Relaxed structures: R-3m Bi2Se3(0001) on P-3m1 SrZn2As2(0001)

1 cell of Bi2Se3(0001) on 1 of SrZn2As2(0001), with [2-1-10] along [11-20]; the film is strained by +1.3% and +1.3% in the plane and −1.2% along its normal. The learned potential PET-MAD placed the film on the substrate, for up to three pairs of terminations. DFT then relaxed up to 6 Å on each side of the interface, with the rest of the substrate held and the rest of the film rigid, and the same atoms of each slab alone.

The interface (8 As, 6 Bi, 9 Se, 4 Sr and 8 Zn atoms), relaxed in r2SCAN+rVV10:
35
Lattice="4.2022 0 0 -2.1011 3.6392 0 0 0 69.12" pbc="T T F"
Zn 2.1 1.214 6.865
As -0.003 2.425 7.213
Sr 0 0.004 9.319
As 2.101 1.213 11.29
Zn 0 2.426 12.01
Zn 2.101 1.213 13.878
As 0 2.426 14.599
Sr 0 0 16.568
As 2.101 1.213 18.537
Zn 0 2.426 19.257
Zn 2.101 1.213 21.125
As 0 2.426 21.845
Sr 0 0 23.814
As 2.101 1.213 25.784
Zn 0 2.426 26.504
Zn 2.101 1.213 28.372
As 0.004 2.424 29.071
Sr -2.099 3.638 31.082
As 2.1 1.213 33.069
Zn 0.003 2.424 33.605
Se -0.006 2.438 36.229
Bi -0.001 0.011 37.754
Se 2.098 1.224 39.609
Bi -0.004 2.437 41.539
Se -0.004 0.011 43.07
Se 2.097 1.224 45.796
Bi -0.004 2.437 47.327
Se -0.004 0.011 49.242
Bi 2.097 1.224 51.157
Se -0.004 2.437 52.688
Se -0.004 0.011 55.414
Bi 2.097 1.224 56.946
Se -0.005 2.443 58.841
Bi -0.006 0.019 60.757
Se 2.095 1.234 62.266

The strained slab of R-3m Bi2Se3(0001) alone (6 Bi and 9 Se atoms), relaxed in r2SCAN+rVV10:
15
Lattice="4.2022 0 0 -2.1011 3.6392 0 0 0 40.32" pbc="T T F"
Se 0 2.443 7.136
Bi -0.002 0.016 8.645
Se 2.098 1.226 10.561
Bi -0.008 2.436 12.457
Se 4.194 0.01 13.988
Se 2.094 1.223 16.714
Bi -0.007 2.436 18.245
Se 4.194 0.01 20.16
Bi 2.093 1.223 22.075
Se -0.008 2.436 23.606
Se 4.195 0.01 26.332
Bi 2.094 1.223 27.864
Se -0.008 2.443 29.759
Bi -0.01 0.018 31.675
Se 2.092 1.234 33.184
